Relaxed surfaces of In3GaO6 (Pna21)

Miller indices refer to the conventional cell with roughly a = 5.4 Å, b = 9.3 Å, c = 10.0 Å. A slab's termination, or an adsorbate's site, needn't be the most stable one. Unless it was free, the lattice is the bulk crystal's, which may come from another functional.

A (011) slab (8 Ga, 24 In and 48 O atoms), relaxed in r2SCAN with the first 30 atoms held:
80
Lattice="5.491 0 0 0 13.6345 0 0 0 27.5358" pbc="T T F"
O 0.79 3.49 11.281
O 1.955 10.307 11.281
O 0.109 0.507 11.719
In 4.554 2.445 11.736
O 2.637 7.324 11.719
In 3.683 9.262 11.736
Ga 1.862 0.233 12.268
O 3.584 4.507 12.273
Ga 0.883 7.05 12.268
O 4.652 11.325 12.273
O 2.808 1.742 12.878
O 5.429 8.559 12.878
In 1.718 3.72 13.072
In 1.027 10.538 13.072
O 0.839 5.713 13.565
O 1.907 12.531 13.565
O 5.299 2.923 13.971
O 2.937 9.74 13.971
In 4.464 4.862 14.295
In 3.773 11.679 14.295
O 3.536 6.633 14.648
O 4.701 13.45 14.648
In 3.733 1.618 14.902
In 4.503 8.436 14.902
O 2.554 3.91 15.028
O 0.192 10.728 15.028
O 1.879 1.116 15.669
In 1.808 6.108 15.659
O 0.867 7.934 15.669
In 0.937 12.925 15.659
O 3.203 3.365 7.274
O 5.034 10.182 7.274
O 3.466 0.158 7.59
O 4.771 6.975 7.59
In 4.048 5.095 7.753
In 4.188 11.912 7.753
In 4.4 1.911 8.098
In 3.836 8.729 8.098
O 0.48 4.624 8.336
O 2.265 11.441 8.336
O 0.868 1.572 8.571
O 1.878 8.39 8.571
In 0.967 6.586 8.972
In 1.778 13.403 8.972
In 1.756 3.365 9.407
In 0.99 10.182 9.407
O 2.808 5.454 9.491
O 5.428 12.272 9.491
O 3.539 2.404 9.918
O 4.697 9.222 9.918
O 5.388 6.485 10.789
O 2.848 13.302 10.789
Ga 3.652 5.905 11.104
Ga 4.584 12.722 11.104
O 0.044 4.918 16.275
O 2.702 11.735 16.275
In 1.056 2.905 16.371
In 1.689 9.723 16.371
O 4.717 2.029 16.633
O 3.52 8.846 16.633
O 2.758 6.016 17.625
O 5.478 12.833 17.625
Ga 4.493 5.375 17.87
Ga 3.744 12.193 17.87
O 2.133 2.915 18.123
O 0.613 9.732 18.123
In 3.899 1.865 18.495
In 4.338 8.683 18.495
O 2.802 0.009 18.599
O 5.435 6.826 18.599
O 4.64 3.884 18.91
O 3.596 10.702 18.91
Ga 1.746 6.575 19.192
Ga 1 13.392 19.192
O 0.183 1.389 19.678
In 0.979 3.432 19.738
O 2.563 8.206 19.678
In 1.767 10.25 19.738
O 1.713 5.192 20.371
O 1.033 12.009 20.371

A (010) slab (8 Ga, 24 In and 48 O atoms), relaxed in r2SCAN:
80
Lattice="5.491 0 0 0 9.9667 0 0 0 32.9942" pbc="T T F"
O 3.11 5.993 6.86
O 0.185 3.598 7.254
In 1.662 4.872 7.652
In 4.133 6.859 8.326
Ga 4.73 2.945 8.629
O 0.642 6.55 8.596
O 4.859 1.053 8.659
In 1.128 0.045 8.844
O 2.93 3.43 8.86
O 2.783 8.721 8.893
O 3.407 6.139 10.124
O 0.174 3.606 10.167
O 2.02 1.154 10.405
Ga 1.92 3.015 10.375
In 1.635 7.22 10.38
O 0.224 8.847 10.374
In 3.84 9.918 10.356
In 4.52 4.977 11.457
O 4.734 1.072 11.821
O 0.745 6.055 11.824
O 2.699 8.642 11.846
O 2.821 3.688 11.866
In 0.954 9.939 12.261
In 3.762 2.205 13.232
In 1.697 5.012 13.312
O 3.571 6.116 13.263
Ga 3.623 7.978 13.329
O 1.903 1.327 13.464
O 5.309 3.806 13.453
O 5.377 8.546 13.564
O 2.634 8.561 14.811
O 4.64 1.324 14.894
O 2.547 3.821 14.89
In 4.452 5.001 14.999
O 0.832 6.12 15.042
Ga 0.884 7.979 15.04
In 1.002 2.227 15.105
In 3.687 0.001 16.147
O 1.961 1.082 16.53
O 0.058 3.692 16.489
O 3.53 6.066 16.465
O 5.433 8.675 16.506
In 1.805 4.985 16.847
In 4.489 7.211 17.889
In 1.039 0.017 17.995
O 4.659 1.137 17.952
Ga 4.607 2.995 17.954
O 0.851 6.307 18.1
O 2.944 8.805 18.104
O 2.858 3.577 18.183
O 0.114 3.563 19.431
O 3.588 6.311 19.53
O 0.182 8.79 19.542
In 3.794 0.029 19.682
O 1.92 1.132 19.731
Ga 1.868 2.995 19.666
In 1.729 7.189 19.762
In 4.537 4.955 20.733
O 2.792 3.658 21.148
O 2.67 8.672 21.128
O 4.747 1.071 21.17
O 0.757 6.055 21.173
In 0.971 9.961 21.537
In 3.856 2.237 22.614
O 5.267 3.864 22.62
In 1.651 4.935 22.638
O 3.471 6.137 22.589
Ga 3.571 7.998 22.62
O 5.317 8.59 22.827
O 2.084 1.156 22.87
O 2.708 3.737 24.101
O 2.561 8.413 24.135
In 4.363 5.029 24.15
O 0.632 6.037 24.336
O 4.849 1.567 24.398
Ga 0.761 7.928 24.365
In 1.359 1.876 24.669
In 3.829 9.855 25.342
O 5.306 8.582 25.74
O 2.382 1.01 26.135

A (001) slab (8 Ga, 24 In and 48 O atoms), relaxed in r2SCAN with the first 40 atoms held:
80
Lattice="5.491 0 0 0 9.304 0 0 0 33.489" pbc="T T F"
In 4.503 6.045 12.153
In 1.758 7.911 12.153
O 0.867 6.263 13.044
O 3.612 7.693 13.044
O 3.584 1.442 13.231
O 0.839 3.21 13.231
O 0.79 0.023 13.298
O 3.536 4.629 13.298
In 1.718 1.489 14.352
In 4.464 3.163 14.352
In 1.808 5.01 14.372
In 4.554 8.946 14.372
O 5.299 1.603 15.548
O 2.554 3.049 15.548
O 0.062 4.654 15.666
O 2.808 9.302 15.666
O 2.854 6.344 15.778
O 0.109 7.612 15.778
Ga 4.608 6.13 16.352
Ga 1.862 7.826 16.352
In 3.733 1.393 17.137
In 0.988 3.259 17.137
O 1.879 1.611 18.027
O 4.624 3.041 18.027
O 4.652 6.094 18.214
O 1.907 7.862 18.214
O 1.955 4.675 18.282
O 4.701 9.281 18.282
In 1.027 6.141 19.335
In 3.773 7.815 19.335
In 0.937 0.358 19.356
In 3.683 4.294 19.356
O 2.937 6.255 20.531
O 0.192 7.701 20.531
O 2.684 0.002 20.649
O 5.429 4.65 20.649
O 5.382 1.692 20.761
O 2.637 2.96 20.761
Ga 3.629 1.478 21.336
Ga 0.883 3.174 21.336
In 3.349 1.198 7.692
In 0.604 3.454 7.692
O 1.396 1.577 7.803
O 4.142 3.075 7.803
O 1.925 4.806 8.191
O 4.671 9.15 8.191
O 4.611 5.947 8.377
O 1.866 8.009 8.377
In 0.956 6.295 9.277
In 3.702 7.661 9.277
In 0.832 0.229 9.459
In 3.578 4.423 9.459
O 2.821 6.213 10.623
O 0.075 7.743 10.623
O 2.675 0.045 10.657
O 5.311 1.736 10.675
O 2.566 2.916 10.675
O 5.42 4.607 10.657
Ga 3.596 1.482 11.388
Ga 0.85 3.17 11.388
In 4.595 6.097 22.111
In 1.849 7.859 22.111
O 0.999 6.16 22.951
O 3.745 7.796 22.951
O 3.538 1.496 23.165
O 0.792 3.156 23.165
O 3.761 4.998 23.647
O 1.016 8.958 23.647
In 1.693 4.811 24.421
In 4.439 9.145 24.421
In 1.744 1.529 24.534
In 4.49 3.123 24.534
Ga 4.328 6.048 25.335
Ga 1.583 7.908 25.335
O 5.349 1.458 25.381
O 2.603 3.194 25.381
O 2.551 6.382 25.637
O 5.296 7.574 25.637
O 5.451 4.668 25.657
O 2.706 9.288 25.657

A (120) slab (12 Ga, 36 In and 72 O atoms), relaxed in r2SCAN:
120
Lattice="9.9667 0 0 0 14.3934 0 0 0 27.2" pbc="T T F"
O 7.995 0.54 6.973
O 8.622 4.029 7.758
In 7.94 2.208 8.075
In 7.604 13.34 8.114
O 9.027 6.674 8.392
O 6.28 8.293 8.51
O 6.589 11.542 8.46
Ga 7.309 6.834 8.693
O 8.966 9.765 8.924
Ga 7.11 9.883 8.983
O 5.929 14.138 8.994
In 0.02 4.706 9.132
O 9.339 12.954 9.245
O 6.164 2.903 9.496
O 1.494 3.321 9.503
In 0.086 8.039 9.633
In 4.971 12.446 9.779
O 1.294 6.359 9.949
O 3.635 10.971 9.868
O 8.638 1.484 9.956
In 5.027 1.221 10.103
O 6.289 6.141 10.068
In 9.91 11.203 10.142
O 3.666 14.104 10.372
In 5.034 4.393 10.485
In 9.902 0.025 10.604
O 8.708 4.546 10.799
O 1.086 9.555 10.809
O 6.449 9.694 10.752
In 5.289 7.91 10.87
O 3.858 2.739 11.192
Ga 1.957 2.871 11.171
In 7.771 2.782 11.346
O 8.772 7.788 11.272
O 3.91 5.963 11.438
O 1.093 12.651 11.438
O 6.392 12.537 11.532
Ga 2.011 6.009 11.598
In 2.834 10.541 11.681
O 1.29 1.176 11.806
O 6.302 1.212 11.931
In 7.832 6.041 11.861
O 8.827 10.868 12.028
Ga 6.974 10.857 12.053
O 3.988 8.86 12.158
In 2.773 13.894 12.186
O 6.192 4.152 12.28
O 1.516 4.337 12.285
Ga 6.946 13.969 12.541
O 8.82 14.005 12.504
In 9.898 8.852 12.693
O 1.437 7.23 12.906
O 6.189 7.17 12.854
O 3.635 12.106 12.873
O 8.91 2.651 13.091
In 0.033 12.199 13.248
In 5.05 2.345 13.325
O 3.76 0.745 13.512
In 4.963 5.53 13.475
O 1.312 10.404 13.455
In 9.946 1.025 13.725
O 8.744 5.809 13.688
O 6.295 10.544 13.745
In 0.067 4.209 13.875
In 5.017 8.749 13.952
O 3.927 3.904 14.109
O 8.618 8.842 14.327
O 6.42 13.718 14.294
O 1.205 13.778 14.346
In 4.914 12.096 14.507
O 3.836 6.943 14.696
Ga 1.963 6.979 14.659
O 6.499 2.218 14.915
O 1.209 2.403 14.92
In 7.756 7.054 15.014
O 8.971 12.088 15.042
Ga 1.99 10.091 15.147
O 3.844 10.081 15.172
In 2.849 0.514 15.34
O 1.319 5.342 15.269
O 6.273 5.378 15.394
In 7.818 10.407 15.519
Ga 6.994 0.545 15.602
O 1.409 8.411 15.668
O 8.893 0.592 15.762
O 6.077 8.297 15.762
In 2.788 3.773 15.854
O 3.789 13.16 15.928
Ga 6.94 3.684 16.029
O 8.842 3.816 16.008
In 0.306 13.038 16.33
O 3.725 2.009 16.401
O 1.465 11.254 16.448
O 6.069 11.393 16.391
In 4.919 6.53 16.596
In 0.05 2.162 16.716
O 8.649 6.844 16.828
O 1.305 0.414 17.132
In 0.044 5.334 17.097
In 4.927 9.745 17.058
O 3.654 5.071 17.244
O 6.278 0.196 17.251
O 8.619 9.977 17.332
In 9.955 8.502 17.421
In 5.07 12.909 17.567
O 6.478 3.233 17.697
O 1.181 3.652 17.704
O 4.356 7.994 17.955
In 5.004 1.849 18.068
O 0.946 6.81 18.206
Ga 2.127 11.065 18.217
O 3.982 11.183 18.276
Ga 2.326 14.114 18.507
O 1.606 9.406 18.74
O 1.297 12.655 18.69
O 4.044 14.274 18.808
In 2.956 4.347 19.125
In 2.621 7.608 19.086
O 3.639 2.525 19.442
O 3.011 6.014 20.227
